Relaxed crystal structures

Ca2(BO3)Cl (P21/c), relaxed in r2SCAN:
{"group": "P2_1/c", "cell": {"a": 3.937, "b": 8.69, "c": 12.383, "beta": 100.43}, "sites": [["Ca", "4e", 0.1703, 0.1205, 0.1169], ["Ca", "4e", 0.2048, 0.6179, 0.1389], ["B", "4e", 0.2094, 0.1336, 0.8442], ["O", "4e", 0.0165, 0.1403, 0.9273], ["O", "4e", 0.2761, 0.23, 0.2953], ["O", "4e", 0.3013, 0.5099, 0.3117], ["Cl", "4e", 0.3034, 0.6267, 0.9119]]}

CaB2O4 (P63), no spin, relaxed in r2SCAN:
{"group": "P6_3", "cell": {"a": 8.894, "c": 7.308}, "sites": [["Ca", "2a", 0, 0, 0], ["Ca", "6c", 0.0338, 0.5171, 0.0351], ["B", "2b", "1/3", "2/3", 0.3188], ["B", "2b", "1/3", "2/3", 0.7042], ["B", "6c", 0.1573, 0.3261, 0.3347], ["B", "6c", 0.1565, 0.3269, 0.7182], ["O", "2b", "1/3", "2/3", 0.5104], ["O", "6c", 0.0079, 0.1895, 0.2375], ["O", "6c", 0.0109, 0.3034, 0.8357], ["O", "6c", 0.0992, 0.3222, 0.5266], ["O", "6c", 0.1858, 0.6887, 0.7712], ["O", "6c", 0.2093, 0.4933, 0.2438]]}

CaB2O4 (P63), relaxed in LDA:
{"group": "P6_3", "cell": {"a": 8.796, "c": 7.205}, "sites": [["Ca", "2a", 0, 0, 0], ["Ca", "6c", 0.035, 0.5187, 0.0368], ["B", "2b", "1/3", "2/3", 0.3164], ["B", "2b", "1/3", "2/3", 0.7049], ["B", "6c", 0.1583, 0.3258, 0.3348], ["B", "6c", 0.1575, 0.3272, 0.7191], ["O", "2b", "1/3", "2/3", 0.5095], ["O", "6c", 0.0086, 0.1878, 0.2373], ["O", "6c", 0.0127, 0.3053, 0.8385], ["O", "6c", 0.0991, 0.3231, 0.5269], ["O", "6c", 0.1832, 0.6858, 0.7717], ["O", "6c", 0.2111, 0.4923, 0.2403]]}

MgB2O4 (P21), relaxed in r2SCAN:
{"group": "P2_1", "cell": {"a": 7.078, "b": 7.426, "c": 4.263, "beta": 94.04}, "sites": [["Mg", "2a", 0.4681, 0.0064, 0.2642], ["Mg", "2a", 0.0221, 1.0031, 0.1942], ["B", "2a", 0.1818, 0.8463, 0.7294], ["B", "2a", 0.798, 0.8535, 0.7119], ["B", "2a", 0.7032, 0.6867, 0.2037], ["B", "2a", 0.6804, 0.1792, 0.7795], ["O", "2a", 0.2667, 0.188, 0.4543], ["O", "2a", 0.7108, 0.3217, 0.5458], ["O", "2a", 0.3319, 0.5033, 0.3708], ["O", "2a", 0.2558, 1.0033, 0.9166], ["O", "2a", 0.1823, 0.3186, 0.9492], ["O", "2a", 0.1769, 0.691, 0.9445], ["O", "2a", 0.4964, 0.2255, 0.9098], ["O", "2a", 0.9873, 0.9046, 0.6201]]}

Ca3MgB8O16 (P21), relaxed in r2SCAN:
{"group": "P2_1", "cell": {"a": 7.242, "b": 7.565, "c": 8.874, "beta": 92.9}, "sites": [["Mg", "2a", 0.4668, 0.7377, 0.8889], ["Ca", "2a", 0.4637, 0.7472, 0.4038], ["Ca", "2a", 0.9815, 0.7874, 0.8804], ["Ca", "2a", 0.9894, 0.7121, 0.3765], ["B", "2a", 0.31, 0.9033, 0.6442], ["B", "2a", 0.3167, 0.5989, 0.1303], ["B", "2a", 0.3085, 0.1035, 0.881], ["B", "2a", 0.305, 0.3996, 0.3699], ["B", "2a", 0.2022, 0.9345, 0.1216], ["B", "2a", 0.2054, 0.5707, 0.6215], ["B", "2a", 0.1791, 0.0649, 0.3908], ["B", "2a", 0.1901, 0.4329, 0.8885], ["O", "2a", 0.2433, 0.9437, 0.7946], ["O", "2a", 0.2336, 0.5513, 0.2756], ["O", "2a", 0.249, 0.938, 0.2834], ["O", "2a", 0.2656, 0.5589, 0.7817], ["O", "2a", 0.2884, 0.0541, 0.5404], ["O", "2a", 0.3047, 0.4423, 0.0323], ["O", "2a", 0.3182, 0.0665, 0.046], ["O", "2a", 0.3261, 0.4597, 0.5291], ["O", "2a", 0.2151, 0.7551, 0.5718], ["O", "2a", 0.2273, 0.7537, 0.0583], ["O", "2a", 0.1793, 0.2486, 0.8422], ["O", "2a", 0.1768, 0.2508, 0.3471], ["O", "2a", 0.5094, 0.8422, 0.6737], ["O", "2a", 0.5089, 0.6583, 0.1594], ["O", "2a", 0.0059, 0.9885, 0.0814], ["O", "2a", 0.015, 0.5106, 0.5822]]}

Ca2PO3N (P212121), no spin, relaxed in r2SCAN:
{"group": "P2_12_12_1", "cell": {"a": 6.769, "b": 5.415, "c": 9.401}, "sites": [["Ca", "4a", 0.0253, 0.262, 0.4531], ["Ca", "4a", 0.1611, 0.2644, 0.8297], ["P", "4a", 0.2145, 0.2422, 0.165], ["O", "4a", 0.989, 0.2163, 0.1952], ["O", "4a", 0.2408, 0.4748, 0.0662], ["O", "4a", 0.2636, 0.0208, 0.0627], ["N", "4a", 0.3472, 0.2506, 0.3024]]}

Ca3YB8O15N (P63), relaxed in r2SCAN:
{"group": "P6_3", "cell": {"a": 8.858, "c": 7.377}, "sites": [["Y", "2a", 0, 0, 0.0009], ["Ca", "6c", 0.023, 0.5135, 0.0343], ["B", "2b", "1/3", "2/3", 0.3222], ["B", "2b", "1/3", "2/3", 0.6971], ["B", "6c", 0.1605, 0.3292, 0.3313], ["B", "6c", 0.158, 0.3292, 0.7213], ["N", "2b", "1/3", "2/3", 0.5095], ["O", "6c", 0.0083, 0.1819, 0.2416], ["O", "6c", 0.0114, 0.3042, 0.8356], ["O", "6c", 0.0954, 0.3092, 0.5266], ["O", "6c", 0.1827, 0.6904, 0.7755], ["O", "6c", 0.2058, 0.4891, 0.2379]]}
